Relaxed structures: Fr3CsPt2H4

In Fr3CsPt2H4, a fraction x of the Fr atoms was replaced by Rb. Every composition used one cell of 10 atoms with 3 of these sites, and the atoms and the lattice relaxed.

Fr3CsPt2H4 (Amm2), relaxed in BEEF-vdW (VASP):
{"group": "Amm2", "cell": {"a": 6.525, "b": 6.527, "c": 13.907}, "sites": [["Cs", "2b", 0.5, 0, 0.8657], ["Fr", "2a", 0, 0, 0.3632], ["Fr", "2a", 0, 0, 0.6365], ["Fr", "2b", 0.5, 0, 0.1357], ["H", "2a", 0, 0, 0.119], ["H", "2a", 0, 0, 0.8762], ["H", "2b", 0.5, 0, 0.3805], ["H", "2b", 0.5, 0, 0.6235], ["Pt", "2a", 0, 0, 0.9977], ["Pt", "2b", 0.5, 0, 0.5019]]}

Fr2CsRbPt2H4 (Amm2), relaxed in PBEsol (our DFT code):
{"group": "Amm2", "cell": {"a": 6.17, "b": 6.17, "c": 13.1}, "sites": [["Cs", "2b", 0.5, 0, 0.8616], ["Fr", "2a", 0, 0, 0.6359], ["Fr", "2b", 0.5, 0, 0.1372], ["H", "2a", 0, 0, 0.1284], ["H", "2a", 0, 0, 0.874], ["H", "2b", 0.5, 0, 0.3709], ["H", "2b", 0.5, 0, 0.6248], ["Pt", "2a", 0, 0, 0.0008], ["Pt", "2b", 0.5, 0, 0.4977], ["Rb", "2a", 0, 0, 0.3688]]}

Fr2CsRbPt2H4 (Amm2), relaxed in r2SCAN (our DFT code):
{"group": "Amm2", "cell": {"a": 6.304, "b": 6.306, "c": 13.316}, "sites": [["Cs", "2b", 0.5, 0, 0.8612], ["Fr", "2a", 0, 0, 0.6385], ["Fr", "2b", 0.5, 0, 0.1367], ["H", "2a", 0, 0, 0.1276], ["H", "2a", 0, 0, 0.8775], ["H", "2b", 0.5, 0, 0.3702], ["H", "2b", 0.5, 0, 0.6198], ["Pt", "2a", 0, 0, 0.002], ["Pt", "2b", 0.5, 0, 0.4949], ["Rb", "2a", 0, 0, 0.3716]]}

Fr2CsRbPt2H4 (Amm2), relaxed in BEEF-vdW (VASP):
{"group": "Amm2", "cell": {"a": 6.463, "b": 6.466, "c": 13.614}, "sites": [["Cs", "2b", 0.5, 0, 0.8623], ["Fr", "2a", 0, 0, 0.6378], ["Fr", "2b", 0.5, 0, 0.1367], ["H", "2a", 0, 0, 0.1273], ["H", "2a", 0, 0, 0.8788], ["H", "2b", 0.5, 0, 0.371], ["H", "2b", 0.5, 0, 0.6189], ["Pt", "2a", 0, 0, 0.0025], ["Pt", "2b", 0.5, 0, 0.4948], ["Rb", "2a", 0, 0, 0.3698]]}

Fr2CsRbPt2H4 (Amm2), relaxed in r2SCAN+SOC (our DFT code):
{"group": "Amm2", "cell": {"a": 6.292, "b": 6.294, "c": 13.307}, "sites": [["Cs", "2b", 0.5, 0, 0.8612], ["Fr", "2a", 0, 0, 0.638], ["Fr", "2b", 0.5, 0, 0.1365], ["H", "2a", 0, 0, 0.1273], ["H", "2a", 0, 0, 0.8774], ["H", "2b", 0.5, 0, 0.3708], ["H", "2b", 0.5, 0, 0.6202], ["Pt", "2a", 0, 0, 0.0019], ["Pt", "2b", 0.5, 0, 0.4954], ["Rb", "2a", 0, 0, 0.3712]]}

Fr2CsRbPt2H4 (Amm2), relaxed in HISS (our DFT code):
{"group": "Amm2", "cell": {"a": 6.317, "b": 6.32, "c": 13.322}, "sites": [["Cs", "2b", 0.5, 0, 0.8618], ["Fr", "2a", 0, 0, 0.6379], ["Fr", "2b", 0.5, 0, 0.1361], ["H", "2a", 0, 0, 0.1274], ["H", "2a", 0, 0, 0.8772], ["H", "2b", 0.5, 0, 0.3705], ["H", "2b", 0.5, 0, 0.6202], ["Pt", "2a", 0, 0, 0.0019], ["Pt", "2b", 0.5, 0, 0.4952], ["Rb", "2a", 0, 0, 0.3717]]}

FrCsRb2Pt2H4 (Amm2), relaxed in PBEsol (our DFT code):
{"group": "Amm2", "cell": {"a": 6.102, "b": 6.134, "c": 12.852}, "sites": [["Cs", "2b", 0.5, 0, 0.863], ["Fr", "2a", 0, 0, 0.6396], ["H", "2a", 0, 0, 0.1394], ["H", "2a", 0, 0, 0.8803], ["H", "2b", 0.5, 0, 0.3603], ["H", "2b", 0.5, 0, 0.6196], ["Pt", "2a", 0, 0, 0.0094], ["Pt", "2b", 0.5, 0, 0.4905], ["Rb", "2a", 0, 0, 0.3678], ["Rb", "2b", 0.5, 0, 0.1302]]}

FrCsRb2Pt2H4 (Amm2), relaxed in r2SCAN (our DFT code):
{"group": "Amm2", "cell": {"a": 6.221, "b": 6.262, "c": 12.98}, "sites": [["Cs", "2b", 0.5, 0, 0.8616], ["Fr", "2a", 0, 0, 0.6415], ["H", "2a", 0, 0, 0.1402], ["H", "2a", 0, 0, 0.8839], ["H", "2b", 0.5, 0, 0.3593], ["H", "2b", 0.5, 0, 0.6159], ["Pt", "2a", 0, 0, 0.0114], ["Pt", "2b", 0.5, 0, 0.4882], ["Rb", "2a", 0, 0, 0.3691], ["Rb", "2b", 0.5, 0, 0.1291]]}

CsRb3Pt2H4 (Amm2), relaxed in PBEsol (our DFT code):
{"group": "Amm2", "cell": {"a": 6.041, "b": 6.045, "c": 12.661}, "sites": [["Cs", "2b", 0.5, 0, 0.863], ["H", "2a", 0, 0, 0.1365], ["H", "2a", 0, 0, 0.873], ["H", "2b", 0.5, 0, 0.3642], ["H", "2b", 0.5, 0, 0.6272], ["Pt", "2a", 0, 0, 0.0047], ["Pt", "2b", 0.5, 0, 0.4962], ["Rb", "2a", 0, 0, 0.3692], ["Rb", "2a", 0, 0, 0.6328], ["Rb", "2b", 0.5, 0, 0.1332]]}

CsRb3Pt2H4 (Amm2), relaxed in r2SCAN (our DFT code):
{"group": "Amm2", "cell": {"a": 6.147, "b": 6.154, "c": 12.757}, "sites": [["Cs", "2b", 0.5, 0, 0.8614], ["H", "2a", 0, 0, 0.1367], ["H", "2a", 0, 0, 0.8752], ["H", "2b", 0.5, 0, 0.3646], ["H", "2b", 0.5, 0, 0.6253], ["Pt", "2a", 0, 0, 0.006], ["Pt", "2b", 0.5, 0, 0.4956], ["Rb", "2a", 0, 0, 0.3698], ["Rb", "2a", 0, 0, 0.6326], ["Rb", "2b", 0.5, 0, 0.1328]]}

CsRb3Pt2H4 (Amm2), relaxed in BEEF-vdW (VASP):
{"group": "Amm2", "cell": {"a": 6.317, "b": 6.325, "c": 13.004}, "sites": [["Cs", "2b", 0.5, 0, 0.8589], ["H", "2a", 0, 0, 0.1371], ["H", "2a", 0, 0, 0.8766], ["H", "2b", 0.5, 0, 0.3651], ["H", "2b", 0.5, 0, 0.6247], ["Pt", "2a", 0, 0, 0.0069], ["Pt", "2b", 0.5, 0, 0.4956], ["Rb", "2a", 0, 0, 0.3677], ["Rb", "2a", 0, 0, 0.6344], ["Rb", "2b", 0.5, 0, 0.133]]}

CsRb3Pt2H4 (Amm2), relaxed in r2SCAN+SOC (our DFT code):
{"group": "Amm2", "cell": {"a": 6.146, "b": 6.152, "c": 12.746}, "sites": [["Cs", "2b", 0.5, 0, 0.8613], ["H", "2a", 0, 0, 0.1365], ["H", "2a", 0, 0, 0.8753], ["H", "2b", 0.5, 0, 0.3649], ["H", "2b", 0.5, 0, 0.6253], ["Pt", "2a", 0, 0, 0.0059], ["Pt", "2b", 0.5, 0, 0.4958], ["Rb", "2a", 0, 0, 0.3695], ["Rb", "2a", 0, 0, 0.6328], ["Rb", "2b", 0.5, 0, 0.1328]]}

CsRb3Pt2H4 (Amm2), relaxed in HISS (our DFT code):
{"group": "Amm2", "cell": {"a": 6.172, "b": 6.178, "c": 12.752}, "sites": [["Cs", "2b", 0.5, 0, 0.8611], ["H", "2a", 0, 0, 0.1364], ["H", "2a", 0, 0, 0.8749], ["H", "2b", 0.5, 0, 0.3649], ["H", "2b", 0.5, 0, 0.6258], ["Pt", "2a", 0, 0, 0.0057], ["Pt", "2b", 0.5, 0, 0.496], ["Rb", "2a", 0, 0, 0.3689], ["Rb", "2a", 0, 0, 0.6331], ["Rb", "2b", 0.5, 0, 0.1332]]}
